Relaxed crystal structures

NbBr4 (C2/m), relaxed in PBE:
{"group": "C2/m", "cell": {"a": 14.118, "b": 7.243, "c": 9.281, "beta": 129.17}, "sites": [["Nb", "4g", 0, 0.217, 0], ["Br", "4i", 0.1876, 0, 0.1682], ["Br", "4i", 0.3378, 0, 0.8546], ["Br", "8j", 0.0124, 0.2445, 0.2775]]}

TaCl4 (Immm), relaxed in PBE:
{"group": "Immm", "cell": {"a": 6.836, "b": 8.851, "c": 10.432}, "sites": [["Ta", "4e", 0.2192, 0, 0], ["Cl", "4i", 0, 0, 0.1846], ["Cl", "4j", 0.5, 0, 0.1596], ["Cl", "8n", 0.2443, 0.2607, 0]]}

ZrSnO3 (C2/m), relaxed in PBE:
{"group": "C2/m", "cell": {"a": 5.49, "b": 9.509, "c": 8.436, "beta": 108.4}, "sites": [["Zr", "4g", 0, 0.3334, 0], ["Sn", "4i", 0.1326, 0, 0.2738], ["O", "4i", 0.4129, 0, 0.1384], ["O", "8j", 0.8943, 0.1731, 0.1388]]}

TiSnO3 (C2/m), relaxed in PBE:
{"group": "C2/m", "cell": {"a": 5.134, "b": 8.892, "c": 8.605, "beta": 107.3}, "sites": [["Ti", "4g", 0, 0.3334, 0], ["Sn", "4i", 0.1332, 0, 0.2677], ["O", "4i", 0.4232, 0, 0.1307], ["O", "8j", 0.886, 0.1792, 0.1309]]}

TiGeO3 (C2/m), relaxed in PBE:
{"group": "C2/m", "cell": {"a": 5.039, "b": 8.726, "c": 8.023, "beta": 107.32}, "sites": [["Ti", "4g", 0, 0.3334, 0], ["Ge", "4i", 0.1261, 0, 0.2664], ["O", "4i", 0.4089, 0, 0.1392], ["O", "8j", 0.8945, 0.1716, 0.1395]]}

Sn2O3 (C2/m), relaxed in PBE:
{"group": "C2/m", "cell": {"a": 5.421, "b": 9.39, "c": 8.301, "beta": 108.4}, "sites": [["Sn", "4g", 0, 0.3333, 0], ["Sn", "4i", 0.135, 0, 0.2799], ["O", "4i", 0.4191, 0, 0.1436], ["O", "8j", 0.8945, 0.1752, 0.1442]]}

InNbO3 (C2/m), relaxed in PBE:
{"group": "C2/m", "cell": {"a": 5.339, "b": 9.247, "c": 8.552, "beta": 108.17}, "sites": [["Nb", "4g", 0, 0.3335, 0], ["In", "4i", 0.1546, 0, 0.3131], ["O", "4i", 0.4464, 0, 0.1356], ["O", "8j", 0.8782, 0.1895, 0.1359]]}

ZrS2Cl2 (C2/m), relaxed in PBE:
{"group": "C2/m", "cell": {"a": 6.524, "b": 11.942, "c": 7.716, "beta": 109.12}, "sites": [["Zr", "4g", 0, 0.1446, 0], ["S", "4i", 0.3156, 0, 0.102], ["S", "4i", 0.1284, 0, 0.2731], ["Cl", "8j", 0.2677, 0.2867, 0.2067]]}

ZrS2Cl2 (C2/m), relaxed in PBE:
{"group": "C2/m", "cell": {"a": 6.526, "b": 11.939, "c": 8.23, "beta": 117.28}, "sites": [["Zr", "4g", 0, 0.1446, 0], ["S", "4i", 0.3349, 0, 0.1019], ["S", "4i", 0.1799, 0, 0.2721], ["Cl", "8j", 0.3066, 0.2868, 0.2059]]}
